Relaxed structures from a DFT study of the reaction SiHCl3(g) → SiHCl2* + Cl* (dissociative adsorption; SiHCl2 goes to the C atom and Cl to the Si atom) at an atom of a step's edge and the lower terrace's nearest (bare Si and bare C) on otherwise H-covered 4H-SiC(000-1) with bilayer steps

They can include metastable forms and reference structures, such as a clean host or a free molecule. Learned potentials proposed many of the starting structures, and made any amorphous part.

A slab (C80Cl3H71Si81), relaxed in r2SCAN+rVV10 with the first 96 atoms held:
235
Lattice="12.2996 0 0 0 21.3035 0 0 0 25" pbc="T T F"
H 0 0 6
H 3.075 0 6
H 6.15 0 6
H 9.225 0 6
H 1.537 2.663 6
H 4.612 2.663 6
H 7.687 2.663 6
H 10.762 2.663 6
H 0 5.326 6
H 3.075 5.326 6
H 6.15 5.326 6
H 9.225 5.326 6
H 1.537 7.989 6
H 4.612 7.989 6
H 7.687 7.989 6
H 10.762 7.989 6
H 0 10.652 6
H 3.075 10.652 6
H 6.15 10.652 6
H 9.225 10.652 6
H 1.537 13.315 6
H 4.612 13.315 6
H 7.687 13.315 6
H 10.762 13.315 6
H 0 15.978 6
H 3.075 15.978 6
H 6.15 15.978 6
H 9.225 15.978 6
H 1.537 18.641 6
H 4.612 18.641 6
H 7.687 18.641 6
H 10.762 18.641 6
Si 0 0 7.49
Si 3.075 0 7.49
Si 6.15 0 7.49
Si 9.225 0 7.49
Si 1.537 2.663 7.49
Si 4.612 2.663 7.49
Si 7.687 2.663 7.49
Si 10.762 2.663 7.49
Si 0 5.326 7.49
Si 3.075 5.326 7.49
Si 6.15 5.326 7.49
Si 9.225 5.326 7.49
Si 1.537 7.989 7.49
Si 4.612 7.989 7.49
Si 7.687 7.989 7.49
Si 10.762 7.989 7.49
Si 0 10.652 7.49
Si 3.075 10.652 7.49
Si 6.15 10.652 7.49
Si 9.225 10.652 7.49
Si 1.537 13.315 7.49
Si 4.612 13.315 7.49
Si 7.687 13.315 7.49
Si 10.762 13.315 7.49
Si 0 15.978 7.49
Si 3.075 15.978 7.49
Si 6.15 15.978 7.49
Si 9.225 15.978 7.49
Si 1.537 18.641 7.49
Si 4.612 18.641 7.49
Si 7.687 18.641 7.49
Si 10.762 18.641 7.49
C 0 1.775 8.117
C 3.075 1.775 8.117
C 6.15 1.775 8.117
C 9.225 1.775 8.117
C 1.537 4.438 8.117
C 4.612 4.438 8.117
C 7.687 4.438 8.117
C 10.762 4.438 8.117
C 0 7.101 8.117
C 3.075 7.101 8.117
C 6.15 7.101 8.117
C 9.225 7.101 8.117
C 1.537 9.764 8.117
C 4.612 9.764 8.117
C 7.687 9.764 8.117
C 10.762 9.764 8.117
C 0 12.427 8.117
C 3.075 12.427 8.117
C 6.15 12.427 8.117
C 9.225 12.427 8.117
C 1.537 15.09 8.117
C 4.612 15.09 8.117
C 7.687 15.09 8.117
C 10.762 15.09 8.117
C 0 17.753 8.117
C 3.075 17.753 8.117
C 6.15 17.753 8.117
C 9.225 17.753 8.117
C 1.537 20.416 8.117
C 4.612 20.416 8.117
C 7.687 20.416 8.117
C 10.762 20.416 8.117
Si 0 1.779 10.003
Si 3.076 1.78 10.003
Si 6.15 1.78 10.003
Si 9.224 1.78 10.002
Si 1.54 4.442 9.999
Si 4.614 4.442 10.018
Si 7.686 4.445 10.001
Si 10.763 4.441 9.998
Si 0.001 7.104 9.997
Si 3.07 7.109 10.014
Si 6.157 7.112 10.012
Si 9.226 7.105 9.996
Si 1.535 9.761 10
Si 4.606 9.763 9.994
Si 7.691 9.767 9.992
Si 10.763 9.761 9.998
Si -0.001 12.421 9.999
Si 3.072 12.421 9.999
Si 6.148 12.419 9.999
Si 9.225 12.421 9.999
Si 1.536 15.087 10.008
Si 4.611 15.087 10.008
Si 7.686 15.087 10.008
Si 10.761 15.087 10.009
Si -0.001 17.746 10.015
Si 3.075 17.745 10.015
Si 6.149 17.745 10.015
Si 9.224 17.745 10.015
Si 1.538 20.422 9.986
Si 4.612 20.422 9.986
Si 7.687 20.422 9.986
Si 10.762 20.422 9.986
C 4.618 6.23 10.474
C 1.538 0.889 10.591
C 4.613 0.889 10.591
C 7.687 0.889 10.591
C 10.762 0.889 10.591
C 0.001 3.555 10.592
C 3.073 3.555 10.598
C 6.153 3.554 10.598
C 9.225 3.556 10.592
C 1.534 6.216 10.587
C 7.692 6.222 10.584
C 10.763 6.218 10.577
C 3.071 8.879 10.633
C 6.152 8.89 10.609
C 9.224 8.876 10.625
C 12.298 8.873 10.632
C 1.535 11.532 10.631
C 4.61 11.531 10.631
C 7.687 11.532 10.633
C 10.761 11.531 10.631
C -0.001 14.193 10.629
C 3.074 14.192 10.629
C 6.149 14.191 10.629
C 9.224 14.192 10.63
C 0 19.536 10.568
C 3.075 19.536 10.568
C 6.15 19.536 10.568
C 9.224 19.536 10.568
C 1.537 16.864 10.664
C 4.612 16.863 10.665
C 7.686 16.863 10.665
C 10.761 16.864 10.665
H 1.538 0.884 11.692
H 4.613 0.884 11.692
H 7.688 0.885 11.692
H 10.761 0.884 11.692
H 0.002 3.557 11.694
H 3.067 3.555 11.699
H 6.161 3.555 11.699
H 9.219 3.556 11.694
H 1.53 6.197 11.686
H 7.686 6.21 11.684
H 10.766 6.212 11.675
H 0 19.583 11.662
H 3.075 19.583 11.662
H 6.15 19.583 11.662
H 9.225 19.583 11.662
Si 3.064 8.849 12.512
Si 6.13 8.867 12.477
Si 9.228 8.858 12.501
Si 12.295 8.862 12.513
Si 1.533 11.508 12.521
Si 4.608 11.506 12.519
Si 7.681 11.5 12.521
Si 10.76 11.509 12.521
Si 3.073 14.166 12.517
Si 6.148 14.163 12.517
Si 9.221 14.163 12.518
Si 12.297 14.166 12.517
Si 1.536 16.836 12.565
Si 4.611 16.834 12.565
Si 7.685 16.834 12.565
Si 10.76 16.835 12.565
H 3.063 7.444 13.02
H 9.244 7.446 12.994
H 12.288 7.457 13.035
C 1.532 9.727 13.122
C 4.601 9.716 13.125
C 7.68 9.698 13.124
C 10.756 9.727 13.121
C 3.071 12.388 13.119
C 6.146 12.382 13.119
C 9.219 12.383 13.12
C 12.296 12.39 13.118
C 1.535 15.042 13.116
C 4.611 15.04 13.116
C 7.684 15.039 13.116
C 10.758 15.04 13.116
C 3.074 17.591 13.315
C 6.148 17.591 13.315
C 9.222 17.591 13.315
C 12.297 17.591 13.315
H 3.075 18.682 13.302
H 6.148 18.682 13.302
H 9.221 18.681 13.302
H 12.296 18.682 13.302
H 10.498 5.271 13.58
H 1.531 9.729 14.222
H 4.614 9.72 14.223
H 7.678 9.701 14.222
H 10.753 9.726 14.22
H 3.072 12.397 14.219
H 6.145 12.395 14.22
H 9.221 12.394 14.22
H 12.297 12.399 14.219
H 1.535 15.032 14.216
H 4.611 15.03 14.217
H 7.684 15.03 14.217
H 10.76 15.03 14.217
Cl 7.72 5.069 14.346
H 3.074 17.292 14.371
H 6.148 17.292 14.372
H 9.223 17.291 14.372
H 12.298 17.291 14.371
Si 9.694 5.21 14.804
Cl 10.248 3.555 15.854
Cl 10.023 6.854 15.953
